Relaxed structures: Sr2Cu2HfSe5

In Sr2Cu2HfSe5, every Hf atom was replaced by Ti or Sn. Each began in the structure of Sr2Cu2HfSe5, and the atoms and the lattice relaxed within its symmetry.

Sr2Cu2HfSe5 (C2/m), relaxed in r2SCAN (VASP):
{"group": "C2/m", "cell": {"a": 13.548, "b": 4.031, "c": 9.567, "beta": 116.25}, "sites": [["Cu", "4i", 0.0544, 0.5, 0.2876], ["Hf", "2a", 0, 0, 0], ["Se", "2d", 0, 0.5, 0.5], ["Se", "4i", 0.1175, 0.5, 0.947], ["Se", "4i", 0.1549, 0, 0.297], ["Sr", "4i", 0.1709, 0, 0.7044]]}

Sr2Cu2TiSe5 (C2/m), relaxed in PBEsol (VASP):
{"group": "C2/m", "cell": {"a": 13.261, "b": 3.945, "c": 9.329, "beta": 115.56}, "sites": [["Cu", "4i", 0.0534, 0.5, 0.2817], ["Se", "2d", 0, 0.5, 0.5], ["Se", "4i", 0.1173, 0.5, 0.9504], ["Se", "4i", 0.1545, 0, 0.292], ["Sr", "4i", 0.1693, 0, 0.7135], ["Ti", "2a", 0, 0, 0]]}

Sr2Cu2SnSe5 (C2/m), relaxed in PBEsol (VASP):
{"group": "C2/m", "cell": {"a": 12.472, "b": 4.035, "c": 10.162, "beta": 116.09}, "sites": [["Cu", "4i", 0.1662, 0.5, 0.4328], ["Se", "2d", 0, 0.5, 0.5], ["Se", "4i", 0.1381, 0.5, 0.966], ["Se", "4i", 0.1656, 0, 0.3032], ["Sn", "2a", 0, 0, 0], ["Sr", "4i", 0.1446, 0, 0.7254]]}
